Relaxed point defects in Sn2WO5 (P21/c)

Each is one defect in a periodic cell, named by the atoms that it adds and removes. Nearby atoms may have rearranged, and its site needn't be the most stable one. Unless it was free, the lattice is the bulk crystal's, which may come from another functional.

Sb in place of one Sn atom (O80SbSn31W16, charge -1), loosely relaxed in r2SCAN+rVV10:
128
Lattice="4.3439 0 -9.6803 0 13.6506 0 11.5424 0 9.6133" pbc="T T T"
Sn 4.394 2.027 -8.665
O 6.354 10.119 -7.598
Sn 6.514 12.262 -7.512
O 4.554 3.269 -6.898
Sn 4.648 5.545 -6.782
O 5.797 7.696 -6.78
O 8.289 12.112 -6.355
O 3.878 0.85 -6.069
W 6.035 9.203 -5.895
O 4.262 9.806 -5.693
O 6.405 5.21 -5.624
O 7.893 9.309 -5.476
Sn 8.298 2.007 -5.305
W 4.141 2.37 -5.271
O 2.403 3.069 -5.076
O 6.29 11.223 -5.056
O 9.906 10.712 -4.756
O 5.946 2.404 -4.644
W 8.144 11.357 -4.54
Sn 4.033 11.635 -4.473
O 4.419 4.392 -4.266
O 8.033 3.825 -4.056
O 5.926 8.43 -4.118
W 6.274 4.449 -3.826
Sn 2.192 4.844 -3.786
Sn 10.148 4.758 -3.817
O 8.367 12.849 -3.687
O 3.84 1.598 -3.394
O 6.529 5.965 -2.966
Sn 7.704 8.17 -2.94
O 7.781 10.418 -2.883
O 4.183 10.328 -2.761
O 12.106 10.326 -2.752
Sn 12.289 8.197 -2.654
Sn 4.37 8.204 -2.647
Sn 5.661 1.38 -2.291
Sb 2.121 1.498 -2.302
O 5.952 3.522 -2.146
O 2.334 3.554 -2.046
O 10.276 3.588 -2.037
O 3.572 12.741 -2.002
Sn 10.374 1.354 -1.922
O 11.586 12.761 -1.944
O 6.146 8.383 -1.505
O 14.062 8.351 -1.501
O 1.788 5.968 -1.259
O 9.735 6.036 -1.223
W 3.846 11.283 -1.073
W 11.802 11.258 -1.053
Sn 7.919 11.625 -1.115
O 2.082 10.629 -0.858
O 10.029 10.649 -0.856
O 12.142 1.6 -0.775
O 4.245 1.655 -0.769
O 13.66 11.148 -0.641
O 5.704 11.205 -0.649
W 9.946 4.534 -0.374
Sn 6.091 4.819 -0.383
Sn 14.019 4.801 -0.401
W 1.983 4.51 -0.318
O 0.206 3.863 -0.15
O 4.127 9.238 -0.218
O 12.058 9.225 -0.208
O 8.173 3.91 -0.144
O 3.848 4.384 0.14
O 11.794 4.406 0.115
O 15.683 9.748 0.082
O 7.733 9.8 0.091
W 5.975 9.145 0.315
W 13.915 9.121 0.317
Sn 1.878 8.813 0.356
Sn 9.788 8.829 0.363
O 2.23 2.529 0.62
O 10.184 2.49 0.568
O 11.677 12.024 0.725
O 3.723 12.059 0.706
O 13.814 2.96 0.785
W 4.098 2.346 0.927
O 5.906 3.071 0.875
Sn 7.914 2.083 1.04
W 12.024 2.38 1.055
O 14.146 7.628 1.171
O 6.213 7.651 1.164
O 1.849 5.322 1.434
O 9.797 5.282 1.446
O 12.254 0.837 1.894
O 4.342 0.859 1.873
Sn 5.49 12.382 1.877
Sn 13.433 12.365 1.901
O 5.603 10.09 1.956
O 13.547 10.068 1.959
O 9.942 10.125 2.095
Sn 10.122 12.273 2.195
Sn 3.66 5.389 2.628
Sn 11.559 5.418 2.626
O 3.81 3.313 2.713
O 11.739 3.305 2.685
O 8.146 3.227 2.836
Sn 8.216 5.454 2.867
O 9.399 7.692 2.895
O 11.897 12.089 3.347
O 7.578 0.784 3.639
Sn 5.754 8.879 3.72
Sn 13.693 8.855 3.717
W 9.627 9.193 3.785
O 7.858 9.811 3.988
O 9.977 5.214 4.051
O 11.489 9.285 4.204
W 7.791 2.282 4.494
Sn 12 1.907 4.628
O 9.893 11.215 4.639
O 6.008 2.916 4.697
O 13.513 10.682 4.923
O 9.622 2.41 5.047
W 11.744 11.311 5.158
Sn 7.627 11.643 5.208
O 8.012 4.335 5.406
O 11.652 3.875 5.619
O 9.507 8.419 5.563
W 9.873 4.441 5.837
O 11.974 12.797 6.029
O 7.593 1.531 6.305
O 10.093 5.958 6.719
Sn 11.271 8.104 6.744
O 11.375 10.365 6.801
Sn 9.347 1.389 7.486
O 9.553 3.527 7.539
Sn 11.528 11.581 8.567

Sb in place of one Sn atom (O80SbSn31W16, atomic moments summing to 0.8 μB), loosely relaxed in r2SCAN+rVV10:
128
Lattice="4.3439 0 -9.6803 0 13.6506 0 11.5424 0 9.6133" pbc="T T T"
Sn 4.33 2.02 -8.65
O 6.349 10.124 -7.577
Sn 6.523 12.264 -7.478
O 4.517 3.228 -6.873
Sn 4.604 5.538 -6.795
O 5.786 7.69 -6.756
O 8.3 12.118 -6.331
O 3.907 0.799 -6.037
W 6.03 9.206 -5.876
O 4.259 9.823 -5.67
O 6.379 5.207 -5.643
O 7.885 9.308 -5.449
Sn 8.282 1.993 -5.251
W 4.143 2.32 -5.241
O 2.382 2.925 -4.963
O 6.292 11.232 -5.042
O 9.907 10.717 -4.739
O 5.976 2.381 -4.64
W 8.146 11.366 -4.518
Sn 4.031 11.657 -4.472
O 4.408 4.343 -4.275
O 8.027 3.826 -4.067
O 5.907 8.446 -4.096
W 6.261 4.46 -3.851
Sn 2.175 4.766 -3.764
Sn 10.142 4.782 -3.823
O 8.367 12.867 -3.675
O 3.98 1.533 -3.359
O 6.502 5.965 -2.973
Sn 7.688 8.191 -2.924
O 7.777 10.432 -2.858
Sn 12.294 8.21 -2.659
O 12.109 10.344 -2.749
O 4.171 10.381 -2.732
Sn 4.341 8.242 -2.642
Sn 5.858 1.406 -2.305
O 5.965 3.529 -2.152
Sn 10.376 1.338 -1.979
O 2.368 3.476 -2.038
O 10.278 3.588 -2.049
Sb 2.591 1.408 -1.919
O 3.571 12.822 -1.905
O 11.571 12.781 -1.94
O 6.116 8.386 -1.494
O 14.069 8.368 -1.508
O 1.746 5.926 -1.305
O 9.701 6.029 -1.235
W 11.801 11.273 -1.054
Sn 7.926 11.619 -1.079
W 3.85 11.301 -1.032
O 4.247 1.621 -0.821
O 12.149 1.604 -0.803
O 2.082 10.669 -0.824
O 10.028 10.661 -0.848
O 5.707 11.201 -0.616
O 13.66 11.17 -0.635
W 9.926 4.53 -0.392
Sn 6.107 4.82 -0.42
Sn 14.033 4.809 -0.437
W 1.972 4.502 -0.337
O 8.16 3.883 -0.167
O 12.063 9.243 -0.203
O 4.116 9.277 -0.194
O 0.202 3.829 -0.145
O 3.836 4.377 0.147
O 11.779 4.394 0.123
O 7.73 9.781 0.102
O 15.682 9.772 0.08
W 5.968 9.133 0.324
W 13.919 9.12 0.307
Sn 1.865 8.836 0.37
Sn 9.802 8.831 0.362
O 2.249 2.423 0.499
O 10.174 2.474 0.557
O 11.683 12.035 0.727
O 3.738 12.059 0.749
O 5.883 2.983 0.782
O 13.807 2.971 0.771
Sn 7.974 2.034 1.016
W 4.106 2.405 1.021
W 12.025 2.367 0.98
O 6.19 7.63 1.162
O 14.156 7.624 1.155
O 1.816 5.297 1.429
O 9.774 5.277 1.429
O 4.369 0.881 1.872
O 12.253 0.862 1.871
Sn 5.525 12.317 1.911
Sn 13.46 12.305 1.894
O 5.607 10.069 1.984
O 13.553 10.059 1.963
O 9.941 10.133 2.092
Sn 10.125 12.267 2.185
Sn 11.541 5.435 2.588
Sn 3.602 5.451 2.604
O 3.748 3.303 2.695
O 11.724 3.301 2.677
O 8.104 3.228 2.79
Sn 8.204 5.479 2.858
O 9.402 7.696 2.904
O 11.901 12.11 3.336
O 7.522 0.79 3.607
Sn 13.691 8.866 3.735
Sn 5.759 8.878 3.756
W 9.632 9.204 3.787
O 9.976 5.208 4.034
O 7.86 9.821 3.993
O 11.489 9.309 4.211
Sn 11.842 1.995 4.403
W 7.748 2.29 4.448
O 9.898 11.238 4.639
O 5.975 2.933 4.673
O 13.512 10.706 4.921
O 9.6 2.417 4.96
W 11.753 11.362 5.153
Sn 7.639 11.653 5.205
O 7.996 4.339 5.387
O 11.631 3.831 5.616
O 9.512 8.442 5.568
W 9.853 4.449 5.817
O 12 12.856 6.003
O 7.597 1.543 6.268
O 10.084 5.957 6.7
Sn 11.288 8.172 6.736
O 11.382 10.421 6.806
Sn 9.364 1.385 7.426
O 9.536 3.518 7.51
Sn 11.518 11.615 8.58

Sb in place of one Sn atom (O80SbSn31W16, charge +1), loosely relaxed in r2SCAN+rVV10:
128
Lattice="4.3439 0 -9.6803 0 13.6506 0 11.5424 0 9.6133" pbc="T T T"
Sn 4.294 2.007 -8.638
O 6.361 10.119 -7.567
Sn 6.536 12.258 -7.455
O 4.473 3.234 -6.873
Sn 4.569 5.547 -6.795
O 5.816 7.678 -6.749
O 8.32 12.109 -6.322
O 3.899 0.797 -6.04
W 6.049 9.198 -5.868
O 4.28 9.818 -5.663
O 6.35 5.203 -5.644
O 7.902 9.298 -5.443
Sn 8.255 1.994 -5.239
W 4.119 2.32 -5.245
O 2.357 2.908 -4.957
O 6.313 11.227 -5.035
O 5.95 2.38 -4.65
O 9.927 10.71 -4.731
W 8.168 11.358 -4.509
Sn 4.052 11.655 -4.474
O 4.379 4.338 -4.275
O 7.994 3.828 -4.066
O 5.919 8.447 -4.087
W 6.233 4.46 -3.854
Sn 2.146 4.756 -3.779
Sn 10.125 4.793 -3.821
O 8.384 12.86 -3.666
O 3.969 1.531 -3.358
O 6.463 5.959 -2.968
Sn 7.702 8.189 -2.917
O 7.799 10.424 -2.851
Sn 12.308 8.217 -2.657
O 4.19 10.4 -2.718
O 12.131 10.352 -2.748
Sn 4.35 8.255 -2.632
Sn 5.851 1.4 -2.298
O 5.938 3.525 -2.158
O 10.25 3.584 -2.056
Sn 10.351 1.327 -1.988
O 2.331 3.468 -2.025
Sb 2.598 1.372 -1.917
O 3.588 12.843 -1.877
O 11.58 12.789 -1.937
O 6.128 8.387 -1.488
O 14.089 8.37 -1.512
O 1.728 5.915 -1.292
O 9.657 6.021 -1.253
W 11.816 11.279 -1.055
Sn 7.949 11.619 -1.076
W 3.866 11.31 -1.018
O 10.046 10.661 -0.851
O 4.234 1.62 -0.816
O 12.128 1.615 -0.823
O 2.103 10.676 -0.816
O 5.724 11.207 -0.604
O 13.677 11.179 -0.636
Sn 13.984 4.814 -0.465
W 9.891 4.528 -0.405
Sn 6.09 4.825 -0.433
W 1.942 4.476 -0.347
O 0.19 3.823 -0.153
O 8.128 3.876 -0.177
O 12.085 9.246 -0.209
O 4.132 9.29 -0.192
O 3.793 4.384 0.147
O 11.749 4.402 0.107
O 7.747 9.776 0.105
O 15.701 9.777 0.075
W 5.988 9.136 0.328
W 13.94 9.122 0.301
Sn 1.879 8.84 0.373
Sn 9.83 8.831 0.362
O 2.232 2.401 0.502
O 10.15 2.472 0.545
O 11.697 12.032 0.727
O 5.834 2.97 0.769
O 13.785 2.978 0.754
O 3.753 12.052 0.762
Sn 7.972 2.025 1.018
W 4.081 2.396 1.039
W 12.006 2.367 0.958
O 14.179 7.626 1.149
O 6.198 7.632 1.165
O 1.776 5.275 1.424
O 9.743 5.281 1.41
O 12.237 0.865 1.845
O 4.317 0.873 1.878
Sn 5.547 12.295 1.924
Sn 13.48 12.296 1.885
O 5.627 10.065 1.99
O 13.575 10.059 1.958
O 9.958 10.132 2.092
Sn 10.14 12.266 2.191
Sn 11.52 5.439 2.556
Sn 3.558 5.478 2.588
O 3.726 3.308 2.682
O 11.701 3.301 2.651
O 8.072 3.241 2.78
Sn 8.184 5.501 2.85
O 9.417 7.694 2.903
O 11.923 12.111 3.332
O 7.481 0.804 3.582
Sn 13.705 8.862 3.731
Sn 5.779 8.87 3.764
W 9.649 9.204 3.786
O 9.96 5.204 4.018
O 7.879 9.822 3.991
O 11.507 9.308 4.208
Sn 11.793 1.989 4.371
W 7.711 2.299 4.43
O 9.92 11.24 4.634
O 5.944 2.946 4.659
O 9.564 2.414 4.945
O 13.533 10.704 4.917
W 11.776 11.364 5.148
Sn 7.663 11.653 5.202
O 7.972 4.349 5.378
O 11.602 3.82 5.6
O 9.527 8.447 5.566
W 9.831 4.452 5.797
O 12.028 12.859 5.997
O 7.559 1.542 6.247
O 10.067 5.953 6.684
Sn 11.306 8.18 6.728
O 11.405 10.423 6.801
Sn 9.336 1.383 7.389
O 9.515 3.518 7.489
Sn 11.529 11.621 8.573

Sb in place of one Sn atom (O80SbSn31W16, charge +1), loosely relaxed in HSE06:
128
Lattice="4.3439 0 -9.6803 0 13.6506 0 11.5424 0 9.6133" pbc="T T T"
Sn 4.299 2.016 -8.636
O 6.344 10.123 -7.552
Sn 6.534 12.254 -7.458
O 4.46 3.223 -6.857
Sn 4.581 5.535 -6.792
O 5.826 7.689 -6.724
O 8.313 12.112 -6.327
O 3.914 0.796 -6.017
W 6.046 9.208 -5.86
O 6.351 5.181 -5.652
O 4.285 9.82 -5.651
O 7.895 9.312 -5.443
Sn 8.259 2.001 -5.251
W 4.124 2.314 -5.232
O 6.317 11.23 -5.033
O 2.369 2.89 -4.941
O 5.947 2.373 -4.65
O 9.916 10.727 -4.748
W 8.163 11.365 -4.518
Sn 4.051 11.648 -4.463
O 4.387 4.325 -4.277
O 7.99 3.826 -4.079
O 5.918 8.471 -4.08
W 6.235 4.446 -3.864
Sn 2.153 4.738 -3.775
Sn 10.137 4.778 -3.818
O 8.367 12.863 -3.686
O 3.969 1.529 -3.344
O 6.447 5.945 -2.993
Sn 7.692 8.204 -2.92
O 7.81 10.432 -2.865
Sn 12.311 8.22 -2.661
O 12.112 10.347 -2.734
O 4.171 10.4 -2.703
Sn 4.349 8.263 -2.635
Sn 5.853 1.405 -2.302
O 5.958 3.52 -2.172
Sn 10.36 1.34 -1.987
O 2.323 3.467 -2.015
O 10.24 3.593 -2.043
Sb 2.606 1.396 -1.911
O 3.597 12.83 -1.854
O 11.591 12.776 -1.912
O 6.121 8.387 -1.493
O 14.082 8.367 -1.516
O 1.747 5.911 -1.276
O 9.68 6.026 -1.234
Sn 7.939 11.606 -1.082
W 3.861 11.299 -1.009
W 11.813 11.268 -1.047
O 4.233 1.64 -0.826
O 12.126 1.637 -0.828
O 2.106 10.677 -0.803
O 10.049 10.661 -0.838
O 5.715 11.194 -0.604
O 13.668 11.162 -0.635
Sn 13.985 4.803 -0.478
W 9.899 4.536 -0.398
Sn 6.093 4.815 -0.444
W 1.948 4.477 -0.341
O 8.14 3.894 -0.16
O 12.087 9.242 -0.208
O 4.135 9.285 -0.188
O 0.203 3.834 -0.136
O 3.79 4.386 0.145
O 11.749 4.406 0.105
O 7.734 9.762 0.088
O 15.689 9.761 0.059
W 5.981 9.13 0.32
W 13.934 9.115 0.295
Sn 9.829 8.842 0.375
Sn 1.879 8.853 0.385
O 2.241 2.416 0.502
O 10.157 2.49 0.545
O 13.782 2.976 0.742
O 11.697 12.009 0.734
O 5.83 2.97 0.757
O 3.752 12.031 0.769
Sn 7.982 2.038 1.021
W 4.082 2.408 1.032
W 12.008 2.377 0.951
O 6.179 7.63 1.146
O 14.158 7.622 1.13
O 1.781 5.277 1.423
O 9.753 5.285 1.414
O 12.223 0.877 1.821
O 4.308 0.887 1.855
O 13.586 10.052 1.945
Sn 5.538 12.283 1.921
Sn 13.47 12.282 1.883
O 5.639 10.059 1.976
O 9.941 10.139 2.107
Sn 10.142 12.265 2.188
O 11.72 3.309 2.637
Sn 11.521 5.439 2.562
Sn 3.553 5.476 2.589
O 3.747 3.316 2.669
O 8.063 3.231 2.793
Sn 8.197 5.486 2.851
O 9.431 7.707 2.928
O 11.916 12.115 3.328
O 7.502 0.8 3.601
Sn 13.696 8.879 3.727
Sn 5.772 8.887 3.76
W 9.649 9.215 3.794
O 9.961 5.181 4.012
O 7.885 9.824 4.004
O 11.501 9.323 4.208
Sn 11.795 1.994 4.357
W 7.717 2.291 4.437
O 9.922 11.246 4.636
O 5.955 2.929 4.675
O 9.562 2.41 4.943
O 13.521 10.721 4.901
W 11.77 11.37 5.14
Sn 7.663 11.645 5.215
O 7.98 4.333 5.377
O 11.599 3.816 5.588
O 9.527 8.471 5.573
W 9.834 4.44 5.79
O 12.005 12.863 5.977
O 7.564 1.539 6.25
O 10.053 5.939 6.66
Sn 11.297 8.196 6.726
O 11.415 10.432 6.788
Sn 9.331 1.384 7.393
O 9.532 3.51 7.474
Sn 11.518 11.606 8.57

Sb in place of one Sn atom (O80SbSn31W16, atomic moments summing to 0.9 μB), loosely relaxed in HSE06:
128
Lattice="4.3439 0 -9.6803 0 13.6506 0 11.5424 0 9.6133" pbc="T T T"
Sn 4.357 2.057 -8.693
O 6.323 10.132 -7.549
Sn 6.515 12.262 -7.472
O 4.508 3.201 -6.853
Sn 4.608 5.514 -6.799
O 5.793 7.706 -6.714
O 8.29 12.132 -6.327
O 3.932 0.766 -6.002
W 6.024 9.22 -5.856
O 6.372 5.172 -5.641
O 4.265 9.828 -5.642
O 7.878 9.324 -5.45
Sn 8.279 1.989 -5.252
W 4.145 2.296 -5.242
O 2.393 2.893 -4.972
O 6.298 11.243 -5.027
O 9.898 10.734 -4.757
O 5.97 2.354 -4.639
W 8.144 11.369 -4.521
Sn 4.029 11.652 -4.433
O 4.414 4.309 -4.266
O 8.015 3.812 -4.076
O 5.913 8.476 -4.076
W 6.256 4.439 -3.86
Sn 2.192 4.759 -3.785
Sn 10.15 4.768 -3.819
O 8.357 12.863 -3.681
O 3.972 1.535 -3.348
O 6.468 5.945 -2.998
Sn 7.681 8.197 -2.916
O 7.799 10.434 -2.868
Sn 12.302 8.206 -2.658
O 12.088 10.334 -2.73
O 4.148 10.356 -2.702
Sn 4.347 8.229 -2.633
Sn 5.844 1.401 -2.307
O 5.986 3.516 -2.165
O 2.363 3.49 -2.084
Sn 10.374 1.358 -1.984
O 10.259 3.592 -2.041
Sb 2.59 1.512 -1.909
O 3.621 12.785 -1.879
O 11.582 12.767 -1.912
O 6.115 8.377 -1.488
O 14.068 8.361 -1.509
O 1.818 5.969 -1.329
O 9.716 6.029 -1.221
Sn 7.913 11.604 -1.082
W 3.85 11.281 -1.016
W 11.8 11.26 -1.044
O 12.138 1.628 -0.825
O 4.245 1.663 -0.831
O 2.089 10.664 -0.8
O 10.036 10.659 -0.829
O 5.704 11.176 -0.611
O 13.653 11.155 -0.635
Sn 14.105 4.789 -0.452
W 9.926 4.533 -0.386
Sn 6.079 4.819 -0.43
W 1.996 4.575 -0.327
O 12.071 9.234 -0.202
O 4.122 9.251 -0.177
O 0.171 3.85 -0.107
O 8.171 3.892 -0.147
O 11.755 4.389 0.131
O 7.723 9.76 0.085
O 15.672 9.756 0.062
O 3.895 4.406 0.228
W 5.967 9.128 0.328
W 13.917 9.113 0.302
Sn 1.865 8.843 0.393
Sn 9.806 8.84 0.379
O 2.274 2.482 0.476
O 10.172 2.477 0.541
O 13.79 2.957 0.747
O 11.686 12.007 0.736
O 5.883 2.962 0.767
O 3.736 12.024 0.764
Sn 7.984 2.04 1.008
W 4.109 2.45 1.021
W 12.021 2.377 0.958
O 14.142 7.624 1.142
O 6.178 7.63 1.159
O 9.767 5.286 1.427
O 1.826 5.337 1.468
O 4.327 0.902 1.826
O 12.22 0.867 1.828
O 13.571 10.056 1.95
Sn 5.504 12.325 1.914
Sn 13.452 12.297 1.892
O 5.629 10.065 1.975
O 9.918 10.144 2.111
Sn 10.13 12.271 2.183
O 11.732 3.299 2.647
Sn 11.536 5.429 2.572
Sn 3.601 5.466 2.604
O 3.774 3.301 2.693
O 8.08 3.215 2.796
Sn 8.208 5.46 2.855
O 9.418 7.711 2.933
O 11.896 12.12 3.333
O 7.526 0.784 3.617
Sn 13.681 8.885 3.734
Sn 5.746 8.888 3.754
W 9.633 9.217 3.798
O 9.97 5.175 4.013
O 7.868 9.821 4.012
O 11.485 9.329 4.207
Sn 11.837 1.997 4.368
W 7.746 2.281 4.446
O 9.902 11.249 4.642
O 5.98 2.914 4.685
O 9.586 2.401 4.945
O 13.502 10.732 4.905
W 11.747 11.374 5.147
Sn 7.641 11.641 5.221
O 8.001 4.322 5.378
O 11.618 3.823 5.578
O 9.517 8.472 5.579
W 9.856 4.432 5.799
O 11.973 12.868 5.983
O 7.592 1.534 6.261
O 10.079 5.941 6.657
Sn 11.283 8.187 6.735
O 11.401 10.433 6.793
Sn 9.352 1.38 7.415
O 9.562 3.505 7.475
Sn 11.512 11.602 8.577

Sb in place of one Sn atom (O80SbSn31W16, charge -1), relaxed in HSE06:
128
Lattice="4.3439 0 -9.6803 0 13.6506 0 11.5424 0 9.6133" pbc="T T T"
Sn 4.439 2.029 -8.674
O 6.327 10.124 -7.562
Sn 6.52 12.257 -7.512
O 4.52 3.247 -6.891
Sn 4.649 5.52 -6.77
O 5.814 7.698 -6.738
O 8.276 12.112 -6.348
O 3.841 0.839 -6.018
W 6.034 9.206 -5.868
O 4.268 9.791 -5.654
O 6.394 5.162 -5.628
O 7.89 9.317 -5.468
Sn 8.314 2.004 -5.313
W 4.111 2.369 -5.266
O 2.385 3.096 -5.082
O 6.293 11.22 -5.029
O 9.897 10.735 -4.773
O 5.893 2.373 -4.642
W 8.139 11.361 -4.532
Sn 4.03 11.612 -4.439
O 4.412 4.386 -4.263
O 8.01 3.8 -4.076
O 5.934 8.447 -4.093
W 6.263 4.414 -3.818
Sn 10.152 4.74 -3.837
Sn 2.185 4.85 -3.805
O 8.354 12.853 -3.698
O 3.766 1.645 -3.374
O 6.525 5.928 -2.98
Sn 7.698 8.175 -2.924
O 7.807 10.423 -2.88
Sn 12.293 8.196 -2.661
O 4.144 10.291 -2.727
O 12.076 10.318 -2.734
Sn 4.375 8.179 -2.634
Sn 5.605 1.318 -2.343
Sb 2.017 1.558 -2.343
O 5.967 3.477 -2.163
O 10.24 3.599 -2.05
O 2.253 3.573 -2.05
O 3.667 12.722 -1.963
Sn 10.376 1.373 -1.926
O 11.603 12.75 -1.918
O 6.141 8.365 -1.497
O 14.056 8.352 -1.512
O 1.839 5.997 -1.208
O 9.723 6.039 -1.22
W 3.86 11.258 -1.051
Sn 7.908 11.604 -1.097
W 11.804 11.251 -1.043
O 12.139 1.651 -0.823
O 2.092 10.647 -0.819
O 10.035 10.658 -0.83
O 4.36 1.635 -0.693
O 13.655 11.138 -0.642
O 5.708 11.153 -0.639
W 9.951 4.542 -0.386
Sn 6.111 4.799 -0.403
Sn 14.027 4.794 -0.424
W 2.007 4.532 -0.303
O 4.133 9.211 -0.193
O 12.066 9.221 -0.203
O 0.253 3.873 -0.129
O 8.184 3.913 -0.13
O 3.853 4.378 0.1
O 11.792 4.437 0.057
O 15.673 9.734 0.054
O 7.728 9.767 0.078
W 5.972 9.121 0.322
W 13.913 9.111 0.307
Sn 1.873 8.827 0.383
Sn 9.795 8.845 0.375
O 10.201 2.507 0.534
O 2.277 2.546 0.674
O 13.826 2.953 0.712
O 3.739 12.023 0.73
O 11.688 12.003 0.734
W 4.135 2.349 0.948
O 5.906 3.097 0.906
Sn 7.944 2.085 1.035
W 12.043 2.401 1.02
O 14.136 7.616 1.14
O 6.208 7.629 1.154
O 1.862 5.322 1.446
O 9.797 5.288 1.43
O 12.263 0.856 1.818
O 4.354 0.877 1.909
O 13.573 10.048 1.946
Sn 13.442 12.348 1.893
Sn 5.486 12.358 1.9
O 5.625 10.062 1.959
O 9.909 10.148 2.109
Sn 10.133 12.285 2.184
O 11.78 3.364 2.584
Sn 11.539 5.449 2.611
O 3.859 3.327 2.719
Sn 3.649 5.388 2.66
O 8.125 3.208 2.837
Sn 8.206 5.426 2.845
O 9.393 7.716 2.92
O 11.899 12.099 3.331
O 7.611 0.769 3.656
Sn 5.743 8.888 3.739
Sn 13.677 8.863 3.716
W 9.619 9.217 3.789
O 9.958 5.188 4.018
O 7.859 9.823 4.01
O 11.478 9.316 4.192
W 7.794 2.267 4.497
O 9.901 11.238 4.64
Sn 12.007 1.888 4.656
O 6.011 2.885 4.713
O 13.5 10.694 4.901
O 9.604 2.418 5.042
W 11.745 11.335 5.14
Sn 7.629 11.642 5.228
O 8.002 4.327 5.395
O 11.628 3.893 5.592
O 9.511 8.469 5.571
W 9.865 4.446 5.809
O 11.987 12.833 5.974
O 7.598 1.516 6.297
O 10.066 5.969 6.662
Sn 11.263 8.145 6.74
O 11.397 10.407 6.786
Sn 9.345 1.412 7.479
O 9.571 3.542 7.506
Sn 11.522 11.581 8.572

F in place of one O atom (FO79Sn32W16, charge +1), loosely relaxed in r2SCAN+rVV10:
128
Lattice="4.3439 0 -9.6803 0 13.6506 0 11.5424 0 9.6133" pbc="T T T"
Sn 4.313 2.013 -8.677
O 6.367 10.1 -7.557
Sn 6.537 12.24 -7.469
O 4.45 3.141 -6.855
Sn 4.601 5.614 -6.834
O 5.772 7.665 -6.734
O 8.316 12.1 -6.327
F 3.836 0.817 -5.998
W 6.048 9.186 -5.856
O 6.338 5.198 -5.628
O 4.283 9.804 -5.646
O 7.906 9.284 -5.442
Sn 8.293 1.987 -5.309
W 4.135 2.499 -5.122
O 2.361 2.998 -4.957
O 6.317 11.202 -5.029
O 5.99 2.434 -4.679
O 9.929 10.704 -4.73
W 8.173 11.352 -4.512
Sn 4.055 11.634 -4.447
O 4.378 4.281 -4.288
O 8.048 3.843 -4.055
O 5.938 8.427 -4.079
W 6.322 4.452 -3.855
Sn 10.167 4.807 -3.813
Sn 2.065 4.828 -3.718
O 8.39 12.856 -3.676
O 3.966 1.493 -3.455
O 6.541 5.952 -2.971
Sn 7.735 8.197 -2.917
O 7.804 10.425 -2.849
O 4.197 10.341 -2.719
O 12.143 10.351 -2.748
Sn 4.38 8.21 -2.614
Sn 12.318 8.216 -2.65
Sn 5.751 1.378 -2.262
O 5.903 3.532 -2.188
O 10.265 3.588 -2.055
Sn 2.4 1.28 -1.983
Sn 10.361 1.33 -1.992
O 2.288 3.553 -2.021
O 3.654 12.778 -1.915
O 11.597 12.789 -1.94
O 6.162 8.367 -1.48
O 14.103 8.378 -1.512
O 1.673 5.976 -1.252
O 9.656 6.02 -1.26
W 11.829 11.28 -1.057
Sn 7.958 11.612 -1.072
W 3.887 11.27 -1.023
O 10.06 10.66 -0.853
O 4.175 1.618 -0.823
O 12.131 1.616 -0.814
O 2.116 10.653 -0.819
O 5.74 11.177 -0.596
O 13.687 11.184 -0.627
W 1.927 4.496 -0.372
W 9.882 4.528 -0.408
Sn 6.055 4.822 -0.433
Sn 13.972 4.821 -0.442
O 8.118 3.879 -0.192
O 4.154 9.241 -0.184
O 12.101 9.247 -0.207
O 0.167 3.86 -0.122
O 3.779 4.407 0.148
O 11.736 4.411 0.121
O 7.767 9.769 0.11
O 15.714 9.78 0.078
W 6.01 9.115 0.336
W 13.957 9.125 0.302
Sn 1.89 8.827 0.377
Sn 9.845 8.828 0.357
O 10.142 2.476 0.54
O 2.194 2.463 0.563
O 11.702 12.036 0.726
O 5.822 2.986 0.754
O 13.771 2.988 0.767
O 3.753 12.029 0.756
Sn 7.942 2.036 1.006
W 4.056 2.367 0.965
W 11.996 2.372 0.967
O 6.238 7.619 1.183
O 14.204 7.631 1.153
O 1.787 5.293 1.436
O 9.727 5.284 1.409
O 4.296 0.872 1.866
O 12.22 0.873 1.861
Sn 5.543 12.287 1.914
Sn 13.48 12.294 1.885
O 5.639 10.054 1.991
O 13.587 10.064 1.96
O 9.967 10.126 2.09
Sn 10.139 12.261 2.181
Sn 11.507 5.447 2.549
Sn 3.582 5.431 2.567
O 3.756 3.301 2.669
O 11.686 3.311 2.66
O 8.078 3.237 2.781
Sn 8.175 5.501 2.847
O 9.41 7.688 2.901
O 11.92 12.104 3.326
O 7.488 0.795 3.587
Sn 13.706 8.865 3.73
Sn 5.782 8.86 3.765
W 9.647 9.199 3.782
O 9.952 5.212 4.024
O 7.879 9.819 3.986
O 11.507 9.3 4.205
Sn 11.776 2.017 4.39
W 7.723 2.291 4.428
O 9.916 11.232 4.63
O 5.962 2.943 4.655
O 9.585 2.426 4.935
O 13.531 10.703 4.918
W 11.77 11.357 5.139
Sn 7.665 11.649 5.199
O 7.973 4.344 5.39
O 11.607 3.857 5.617
O 9.528 8.449 5.565
W 9.821 4.47 5.807
O 12 12.854 5.985
O 7.581 1.547 6.248
O 10.039 5.974 6.69
Sn 11.314 8.193 6.719
O 11.41 10.419 6.799
Sn 9.347 1.39 7.41
O 9.52 3.528 7.494
Sn 11.55 11.617 8.57
